Relaxed surfaces of Ca2Mn3O8 (C2/m)

Miller indices refer to the conventional cell with roughly a = 11.0 Å, b = 5.9 Å, c = 4.9 Å, beta = 109.7°. A slab's termination, or an adsorbate's site, needn't be the most stable one. Unless it was free, the lattice is the bulk crystal's, which may come from another functional.

A (100) slab (4 Ca, 6 Mn and 16 O atoms, net moment 18 μB), relaxed in r2SCAN+rVV10+U:
26
Lattice="4.9351 0 0 0 5.8227 0 0 0 24.8317" pbc="T T F"
Ca 3.066 0 7.861
O 0.128 0 8.676
O 2.217 1.635 8.829
O 4.722 2.911 8.829
O 2.217 4.188 8.829
Mn 0.651 1.43 9.806
Mn 3.125 2.911 9.846
Mn 0.651 4.392 9.806
O 1.458 2.911 10.838
O 1.237 0 10.86
O 4.022 1.597 10.863
O 4.022 4.226 10.863
Ca 3.098 0 12.156
Ca 4.927 2.911 12.676
O 1.632 0 13.994
O 4.003 1.314 13.968
O 1.853 2.911 13.971
O 4.003 4.509 13.968
Mn 4.9 0 14.985
Mn 2.438 1.481 15.026
Mn 2.438 4.342 15.026
O 3.303 0 16.002
O 0.872 1.277 16.003
O 0.872 4.546 16.003
O 2.961 2.911 16.156
Ca 0.024 2.911 16.971

A (100) slab (6 Ca, 9 Mn and 24 O atoms, net moment 27 μB), relaxed in r2SCAN+rVV10+U with the first 15 atoms held:
39
Lattice="4.9351 0 0 0 5.8227 0 0 0 30.0016" pbc="T T F"
Ca 3.101 0 12.152
Ca 4.924 2.911 12.68
O 1.883 2.911 13.932
O 1.629 0 13.998
O 4.029 1.297 13.962
O 4.029 4.526 13.962
Mn 0 0 15.001
Mn 2.468 1.507 15.001
Mn 2.468 4.316 15.001
O 3.307 0 16.003
O 0.906 1.297 16.04
O 0.906 4.526 16.04
O 3.052 2.911 16.07
Ca 0.011 2.911 17.322
Ca 1.834 0 17.85
Ca 3.066 0 7.861
O 0.128 0 8.676
O 2.217 1.635 8.829
O 4.722 2.911 8.829
O 2.217 4.188 8.829
Mn 0.651 1.43 9.806
Mn 3.125 2.911 9.846
Mn 0.651 4.392 9.806
O 1.458 2.911 10.838
O 1.237 0 10.86
O 4.022 1.597 10.863
O 4.022 4.226 10.863
O 3.698 0 19.141
O 0.914 1.597 19.138
O 0.914 4.226 19.138
O 3.477 2.911 19.164
Mn 4.284 1.43 20.196
Mn 1.81 2.911 20.155
Mn 4.284 4.392 20.196
O 2.718 1.635 21.173
O 0.213 2.911 21.172
O 2.718 4.188 21.173
O 4.807 0 21.326
Ca 1.87 0 22.141
